Relaxed structures: amorphous C40Si40N20 at 2.965 g/cm³

A learned potential made each cell by melting and quenching, and DFT then relaxed it at 0 K.

A cell of the glass, at a fixed density (40 C, 20 N and 40 Si atoms), relaxed in r2SCAN+rVV10:
100
Lattice="10.1804 0 0 0 10.1804 0 0 0 10.1804" pbc="T T T"
N 4.799 8.085 0.035
Si 1.155 8.606 -0.001
C 4.604 1.057 0.108
Si 7.624 0.088 0.242
Si 0.469 1.284 0.157
Si 9.123 5.869 0.18
N 9.872 4.354 0.447
N 7.457 8.603 0.605
N 0.218 9.845 0.947
Si 1.291 3.848 1.049
N 2.16 7.651 1.094
C 6.494 3.541 1.367
Si 6.199 5.302 1.376
Si 3.905 7.383 1.376
N 1.042 2.188 1.547
N 9.594 6.908 1.474
N 8.201 0.955 1.604
N 4.465 5.723 1.618
Si 4.174 1.448 2.007
Si 8.096 7.666 1.95
Si 1.044 6.888 2.143
Si 7.051 2.119 2.291
C 1.666 5.172 2.355
Si 9.383 10.114 2.389
N 6.91 6.522 2.487
N 2.901 0.331 2.582
C 3.414 3.05 2.742
Si 3.488 4.855 2.792
N 5.653 1.166 2.85
Si 1.538 1.39 3.017
N 4.376 7.983 3.004
N 8.519 8.781 3.139
N 8.015 2.733 3.549
C 0.983 4.973 3.659
Si 5.751 6.963 3.705
Si 3.331 9.263 3.68
C 2.389 2.78 3.848
C 0.004 0.665 3.919
C 1.214 7.364 3.92
C 1.204 3.705 4.209
Si 8.134 4.308 4.187
Si 5.662 0.822 4.529
C 5.381 5.251 4.511
C 0.917 6.158 4.573
C 1.855 8.507 4.649
Si 8.637 1.585 4.67
Si 7.832 9.037 4.706
N 7.315 0.461 4.82
C 6.49 4.599 4.943
C 3.97 4.932 4.88
C 0.409 3.348 5.234
C 6.639 7.71 5.174
C 4.255 9.873 5.176
Si 3.485 3.151 5.355
Si 0.476 9.673 5.351
C 9.239 3.84 5.567
C 5.041 2.128 5.676
C 2.737 8.05 5.812
C 3.992 8.59 5.897
C 0.768 6.094 5.983
C 9.094 8.824 6.062
C 8.774 2.497 6.277
Si 6.184 3.356 6.337
Si 5.354 7.582 6.543
Si 7.911 7.541 6.622
Si 4.209 0.82 6.696
Si 0.539 2.384 6.768
Si 9.786 5.035 6.827
Si 4.198 5.583 6.76
C 0.662 0.485 6.982
C 2.588 2.927 6.984
Si 1.883 7.027 7.05
C 7.607 2.568 7.26
C 8.542 6.159 7.617
C 5.436 4.48 7.718
Si 9.54 9.537 7.749
C 6.144 9.589 7.742
C 3.088 1.755 7.768
N 2.81 5.786 7.834
C 6.586 8.211 7.89
N 4.839 9.858 7.906
C 0.324 3.847 7.992
Si 7.102 0.966 8.102
Si 2.072 4.231 8.226
Si 1.784 0.564 8.417
Si 7.199 5.074 8.411
C 7.839 3.326 8.651
C 9.398 6.78 8.749
C 5.097 3.578 8.781
C 10.087 7.984 8.806
N 8.478 0.227 8.852
C 2.376 9.168 8.999
Si 3.728 2.509 9.341
Si 9.532 3.188 9.37
Si 4.049 9.494 9.481
Si 6.451 7.673 9.735
C 6.144 1.131 9.837
Si 6.488 2.963 9.877
N 2.433 3.619 9.853
C 7.089 5.937 10.039

A cell of the glass, at a fixed density (40 C, 20 N and 40 Si atoms), relaxed in r2SCAN+rVV10:
100
Lattice="10.1804 0 0 0 10.1804 0 0 0 10.1804" pbc="T T T"
C 5.353 5.799 0.242
Si 7.406 1.935 0.364
C 1.462 8.395 0.446
C 5.753 1.127 0.489
Si 7.227 5.394 0.5
Si 1.841 6.639 0.487
Si 5.848 9.443 0.487
N 0.347 5.793 0.553
Si 5.049 3.997 0.757
N 4.451 8.475 0.905
C 7.036 3.642 1.114
Si 8.564 8.204 1.123
Si 2.068 1.685 1.224
N 1.919 3.381 1.22
Si 2.944 9.23 1.343
N 3.431 0.744 1.458
Si 4.539 6.849 1.563
Si 10.044 0.654 1.689
C 8.125 6.471 1.737
C 8.344 1.299 1.797
C 7.033 9.044 1.832
N 2.87 6.536 1.916
Si 4.909 1.516 2.099
Si 9.763 5.745 2.134
C 4.439 3.425 2.385
C 9.336 9.326 2.423
Si 8.31 3.02 2.543
N 9.725 4.054 2.55
C 7.913 10.132 2.571
C 1.089 1.466 2.836
Si 1.131 3.338 2.786
Si 7.051 7.418 2.943
N 2.462 9.027 3.017
C 5.44 6.519 3.224
C 3.636 4.037 3.444
Si 2.278 7.315 3.375
Si 5.361 4.667 3.566
C 0.453 6.766 3.586
C 5.888 1.124 3.684
Si 9.74 8.413 3.913
Si 1.851 0.167 3.979
C 7.25 0.35 3.971
C 2.393 4.1 3.963
C 8.225 2.665 4.445
Si 6.351 2.847 4.468
C 7.969 7.852 4.508
C 4.841 6.854 4.599
C 8.227 1.226 4.801
C 3.549 7.217 4.815
N 2.96 0.936 5.145
C 0.634 9.432 5.099
Si 4.757 0.902 5.217
Si 10.03 6.054 5.225
C 8.362 6.713 5.426
Si 7.129 9.31 5.429
N 5.239 2.508 5.724
N 0.326 4.477 5.663
Si 9.362 3.259 5.838
Si 2.089 4.577 5.759
Si 9.561 0.4 5.874
N 5.547 9.77 6.135
C 3.102 7.441 6.239
Si 5.551 6.568 6.349
N 0.28 1.884 6.404
Si 2.13 1.862 6.468
C 2.152 6.278 6.502
C 7.397 6.483 6.573
Si 1.543 8.587 6.555
N 2.903 3.382 6.76
C 8.447 9.384 6.863
N 8.096 3.609 6.981
C 0.98 6.877 7.047
Si 4.701 3.409 7.074
Si 8.743 7.555 7.224
C 4.309 7.537 7.413
Si 7.37 2.129 7.491
C 5.35 5.048 7.455
Si 7.3 5 7.652
C 2.661 0.692 7.777
C 10.071 6.445 7.807
Si 5.02 9.23 7.773
C 1.666 9.828 7.932
N 5.848 2.517 8.162
C 3.908 0.479 8.302
Si 8.062 9.74 8.649
Si 4.336 6.047 8.755
C 8.352 1.486 8.938
N 0.583 3.707 9.036
N 6.379 9.222 8.959
Si 10.099 2.135 9.051
C 1.029 9.983 9.127
Si 4.773 1.774 9.244
N 8.092 5.231 9.201
Si 9.856 5.272 9.17
N 2.716 5.649 9.465
N 3.891 3.22 9.685
C 9.191 8.665 9.683
Si 2.265 3.994 9.831
C 0.4 8.871 9.796
C 0.924 0.985 10.088

A cell of the glass, at a fixed density (40 C, 20 N and 40 Si atoms), relaxed in r2SCAN+rVV10:
100
Lattice="10.1804 0 0 0 10.1804 0 0 0 10.1804" pbc="T T T"
C 0.504 6.353 0.123
Si 8.641 2.781 0.288
Si 4.865 4.803 0.332
C 6.7 8.442 0.278
C 3.846 9.848 0.312
Si 2.153 9.132 0.435
Si 9.359 10.022 0.417
C 2.826 2.659 0.497
Si 1.125 1.978 0.646
Si 4.88 8.337 0.618
N 8.259 1.202 0.81
N 5.514 1.782 0.875
Si 3.879 1.264 1.246
C 3.257 5.062 1.161
Si 8.513 5.558 1.249
C 0.127 5.802 1.409
C 2.726 3.823 1.455
N 8.52 3.831 1.749
N 5.959 4.626 1.728
C 2.074 7.982 1.844
Si 6.844 1.273 1.885
N 4.847 7.245 2.016
Si 7.529 8.398 1.952
C 9.221 9.129 2.104
Si 3.225 6.639 2.267
N 7.594 6.664 2.259
C 0.94 2.36 2.452
Si 6.968 3.447 2.596
Si 6.022 6.148 2.636
C 2.158 3.325 2.717
C 0.514 5.396 2.73
Si 0.734 8.683 2.853
Si 9.933 3.662 2.968
C 6.649 10.032 3.041
C 3.323 1.188 3.113
Si 1.439 0.783 3.327
C 3.294 2.697 3.42
Si 8.376 9.896 3.744
C 4.118 0.288 3.982
C 4.378 3.336 4.035
N 3.14 6.133 3.953
C 5.603 0.322 4.222
Si 1.44 6.116 4.227
C 7.487 3.542 4.408
N 5.844 5.861 4.385
Si 5.833 2.354 4.619
C 9.066 3.16 4.58
Si 4.283 5.072 4.633
C 0.804 7.859 4.616
C 8.158 8.497 4.885
N 0.865 0.754 5.037
C 3.442 9.738 4.992
Si 9.368 1.332 5.144
Si 7.193 5.153 5.244
N 8.757 5.831 5.446
Si 1.663 9.384 5.457
N 1.213 5.037 5.637
Si 9.407 7.475 5.596
C 5.675 9.845 5.683
Si 9.754 4.461 5.795
Si 6.862 8.509 5.991
C 4.253 9.413 6.057
N 5.726 2.378 6.373
N 4.109 4.967 6.467
Si 6.556 0.928 6.838
C 8.535 0.865 6.794
Si 2.325 5.175 6.988
N 6.659 4.921 7.051
Si 5.287 3.803 7.166
C 2.017 9.234 7.318
N 9.429 3.979 7.432
C 3.615 9.012 7.382
Si 5.246 6.499 7.512
C 9.355 0.257 7.747
C 6.669 7.797 7.66
C 2.376 6.862 7.762
C 3.759 7.555 7.873
C 1.443 8.002 7.888
Si 9.771 7.828 8.022
Si 1.192 0.677 8.126
N 2.031 3.908 8.094
N 3.005 1.336 8.231
Si 0.494 3.016 8.206
Si 7.991 4.472 8.27
C 5.959 0.601 8.524
Si 4.124 0.113 8.653
C 8.847 9.453 8.783
Si 3.14 2.862 8.904
N 4.847 3.397 8.862
Si 7.002 9.312 8.881
N 7.431 3.174 9.3
C 5.2 6.124 9.33
C 9.656 6.506 9.344
Si 6.878 6.935 9.368
C 4.138 7.278 9.439
Si 6.028 2.16 9.465
C 8.313 5.819 9.574
Si 2.183 6.972 9.7
N 0.018 2.967 9.883
C 0.929 0.279 10.139

A cell of the glass, at a fixed density (40 C, 20 N and 40 Si atoms), relaxed in r2SCAN+rVV10:
100
Lattice="10.1804 0 0 0 10.1804 0 0 0 10.1804" pbc="T T T"
C 4.508 3.323 0.061
Si 9.185 7.41 0.078
N 9.843 0.609 0.536
Si 0.065 2.328 0.518
C 0.616 8.134 0.646
N 2.364 0.052 0.796
Si 5.986 2.374 0.81
Si 2.907 3.361 1.005
C 1.939 7.373 0.979
Si 3.234 8.756 0.97
Si 8.774 4.41 1.059
C 5.76 6.156 1.08
N 2.195 4.884 1.259
N 8.987 6.095 1.278
C 6.057 7.471 1.351
C 7.125 3.627 1.721
C 6.065 0.939 2.011
C 10.062 8.395 1.958
C 9.61 3.043 2.101
Si 2.725 0.732 2.298
N 3.227 2.388 2.37
Si 1.924 6.155 2.448
C 5.546 9.94 2.437
Si 9.851 10.07 2.351
C 8.079 2.674 2.534
Si 6.063 5.021 2.536
C 4.118 9.471 2.483
C 7.314 1.287 2.791
Si 9.4 6.979 2.807
Si 6.921 8.727 3.073
C 8.222 0.107 3.237
C 1.131 0.83 3.238
C 4.269 5.055 3.217
C 3.586 6.263 3.293
Si 0.49 2.636 3.589
N 0.567 6.088 3.563
Si 3.422 3.457 3.731
N 8.002 7.395 3.761
Si 3.97 8.091 3.754
C 7.944 2.741 4.032
C 6.777 1.96 4.091
Si 6.639 6.413 4.221
C 1.738 3.659 4.539
N 5.614 7.994 4.482
C 9.215 2.599 4.71
Si 1.873 0.072 4.817
N 2.614 8.625 4.757
Si 9.057 0.667 4.93
C 5.642 1.579 4.919
C 4.31 2.428 5.004
Si 1.035 5.314 5.062
C 3.151 1.381 5.629
N 0.375 0.143 5.69
C 6.346 5.538 5.803
N 2.577 5.93 5.932
C 5.498 0.789 6.024
Si 2.266 7.625 6.136
Si 2.004 2.751 6.184
N 9.861 5.099 6.215
Si 9.34 3.39 6.329
Si 5.795 8.294 6.254
C 4.545 2.937 6.509
C 6.709 6.624 6.566
C 4.311 1.353 6.732
N 0.737 7.626 6.748
Si 7.853 0.872 6.797
Si 6.237 3.895 6.802
C 6.314 10.03 6.846
C 7.706 2.771 6.995
N 3.965 8.178 7.056
C 0.524 2.535 7.239
C 3.334 3.484 7.285
Si 0.342 0.619 7.369
Si 2.797 5.18 7.485
Si 0.027 6.331 7.515
N 8.95 0.389 8.053
C 4.18 0.942 8.183
Si 7.266 6.302 8.25
Si 3.184 9.609 8.278
C 1.49 9.926 8.338
C 1.273 5.35 8.533
C 6.544 4.609 8.577
N 8.888 6.66 8.645
Si 4.44 7.417 8.573
Si 5.853 0.336 8.734
Si 0.673 3.628 8.745
Si 7.682 3.107 8.798
N 6.095 7.439 8.813
Si 3.375 2.46 8.924
N 3.788 5.855 8.931
C 6.995 1.552 9.613
C 9.247 3.524 9.647
N 3.798 8.602 9.551
Si 8.417 0.266 9.676
Si 5.207 4.99 9.77
C 1.77 2.648 9.927
Si 2.172 5.917 10.036
Si 1.026 9.782 10.025
Si 6.364 8.617 10.065
N 8.067 8.827 10.148

A cell of the glass, at a fixed density (40 C, 20 N and 40 Si atoms), relaxed in r2SCAN+rVV10:
100
Lattice="10.1804 0 0 0 10.1804 0 0 0 10.1804" pbc="T T T"
N 6.186 1.653 0.082
N 9.03 2.316 0.179
C 4.922 4.064 0.236
N 2.575 5.666 0.172
N 0.629 0.005 0.332
Si 6.385 5.361 0.33
N 3.389 9.081 0.362
N 3.307 1.659 0.49
Si 9.349 3.885 0.822
C 5.21 6.793 0.761
C 0.301 7.345 0.925
Si 7.765 8.94 0.942
N 6.037 9.18 1.116
Si 9.585 1.01 1.162
C 7.882 4.89 1.418
Si 6.329 0.728 1.494
N 8.052 0.289 1.612
C 4.312 3.97 1.725
Si 9.051 6.373 1.678
Si 3.092 5.437 1.843
C 1.104 8.07 1.939
Si 2.974 8.337 1.895
C 4.158 6.927 1.993
Si 3.711 2.185 2.091
N 7.959 7.717 2.137
Si 5.851 7.646 2.249
C 10.114 3.311 2.625
C 1.358 3.609 2.723
C 5.085 1.042 2.817
C 10.065 1.795 2.811
C 1.504 5.058 2.779
C 2.131 2.427 3
C 0.021 5.593 3.032
C 0.54 8.541 3.102
C 1.245 1.36 3.243
Si 7.726 4.343 3.181
N 7.436 2.628 3.393
Si 5.013 4.286 3.487
C 9.498 4.382 3.718
C 3.153 9.037 3.673
N 6.426 5.31 3.836
Si 7.909 8.546 3.779
C 6.087 8.312 3.917
Si 8.67 1.539 3.971
Si 5.863 2.231 4.006
Si 4.819 9.745 3.984
Si 1.515 9.835 4.013
Si 0.064 7.111 4.079
N 8.553 10.029 4.323
C 3.741 5.025 4.445
Si 2.001 5.008 4.643
N 8.67 7.318 4.686
Si 5.936 6.666 4.878
Si 2.994 7.717 4.986
C 4.177 6.233 5.148
C 1.397 6.746 5.242
C 5.317 0.154 5.646
C 6.047 1.305 5.585
C 9.069 1.936 5.732
Si 9.652 3.932 5.745
C 1.029 9.822 5.869
Si 9.376 10.146 5.888
C 1.423 3.989 6.114
Si 8.333 7.187 6.329
N 6.67 6.819 6.417
C 2.099 2.772 6.512
Si 7.419 1.861 6.619
Si 1.912 1.04 6.687
C 3.382 8.199 6.73
C 9.315 5.669 6.875
Si 3.64 6.375 6.902
N 8.523 8.896 6.887
N 7.45 3.528 7.027
Si 0.783 6.391 7.001
Si 4.688 9.458 7.142
C 2.056 5.047 7.171
Si 1.845 8.862 7.436
C 3.124 3.012 7.502
C 3.616 0.698 7.616
C 4.054 2.061 7.993
C 2.899 4.29 8.009
N 7.649 0.976 8.095
Si 6.157 6.89 8.061
N 4.647 6.088 8.213
Si 7.591 9.451 8.239
C 2.265 0.259 8.309
C 7.774 3.665 8.28
C 0.898 7.608 8.448
C 5.848 8.736 8.419
Si 8.7 5.237 8.581
C 7.321 6.193 9.196
Si 7.616 2.119 9.376
Si 3.836 5.102 9.358
N 8.503 8.922 9.618
Si 4.654 2.338 9.701
N 10.046 4.946 9.724
Si 0.014 8.648 9.779
Si 1.064 6.235 9.867
Si 2.376 0.303 10.093
Si 4.984 8.481 10.068

A cell of the glass, at a fixed density (40 C, 20 N and 40 Si atoms), relaxed in r2SCAN+rVV10:
100
Lattice="10.1804 0 0 0 10.1804 0 0 0 10.1804" pbc="T T T"
N 0.954 0.171 0.155
Si 8.143 0.634 0.215
Si 0.667 5.874 0.175
C 5.213 2.433 0.329
Si 3.428 2.579 0.264
N 0.623 7.581 0.463
Si 9.107 7.631 0.645
C 2.062 4.991 0.996
Si 6.325 8.522 1.047
C 7.909 2.15 1.323
C 8.142 9.121 1.274
Si 1.06 3.452 1.37
N 9.066 6.028 1.494
Si 7.277 5.463 1.578
C 2.307 2.067 1.748
Si 3.423 8.663 1.691
N 5.038 9.49 1.782
Si 1.235 0.477 1.881
Si 6.182 2.671 1.86
C 6.296 6.919 2.051
C 5.077 6.828 2.404
N 1.934 9.165 2.508
N 6.648 4.244 2.569
N 10.113 3.713 2.664
Si 2.562 5.595 2.652
C 3.789 7.074 2.727
N 9.907 0.767 2.817
Si 9.052 2.331 2.808
N 5.088 1.975 3.042
Si 9.832 5.408 2.981
Si 8.738 9.587 3.084
N 1.1 6.327 3.245
Si 5.333 0.271 3.263
Si 3.334 2.537 3.318
N 2.901 4.219 3.644
Si 1.133 8.027 3.762
N 9.562 8.287 3.982
N 8.568 5.554 4.119
C 7.207 10.161 4.084
N 8.083 2.737 4.194
Si 7.338 4.297 4.156
C 4.133 9.801 4.515
Si 3.919 7.797 4.694
C 2.957 1.821 4.937
C 2.92 0.37 5.022
Si 8.624 7.059 5
C 5.693 7.212 5.147
C 6.923 7.83 5.114
C 6.721 9.241 5.136
Si 7.455 1.5 5.162
C 5.249 5.853 5.228
C 3.895 5.915 5.323
C 2.165 8.23 5.311
Si 2.689 4.591 5.391
C 6.065 4.633 5.421
C 1.965 9.704 5.577
C 3.064 2.848 6.046
Si 5.208 10.074 6.042
C 5.924 1.637 6.271
Si 4.975 3.234 6.325
N 1.5 5.509 6.293
C 8.641 1.166 6.59
N 9.252 6.483 6.572
C 9.285 3.497 6.842
Si 2.04 7.144 6.835
C 9.031 9.984 6.841
C 9.695 2.146 6.889
Si 0.749 9.941 6.901
Si 0.025 5.037 7.052
Si 6.687 5.075 7.138
C 8.228 8.986 7.328
C 8.016 3.843 7.411
C 0.709 1.523 7.602
Si 7.148 1.476 7.702
Si 2.321 2.472 7.757
Si 9.367 7.683 7.81
C 4.783 9.521 7.755
C 5.075 4.286 7.899
C 0.948 8.347 7.947
N 3.359 6.818 8.023
Si 6.574 9.063 8.262
C 7.521 2.959 8.52
Si 3.583 5.171 8.489
C 2.068 4.143 8.672
Si 4.21 8.103 8.829
N 3.367 1.666 8.921
C 0.624 4.596 8.902
Si 7.081 6.373 9.01
Si 4.92 0.881 9.144
C 6.745 0.428 9.19
Si 5.948 3.62 9.334
N 8.654 7.076 9.256
Si 0.049 1.396 9.39
C 5.957 7.772 9.513
Si 1.442 8.783 9.713
C 0.039 3.359 9.902
Si 8.365 3.406 10.084
C 2.904 4.33 10.067
C 7.092 4.881 10.107
N 3.138 8.576 10.151
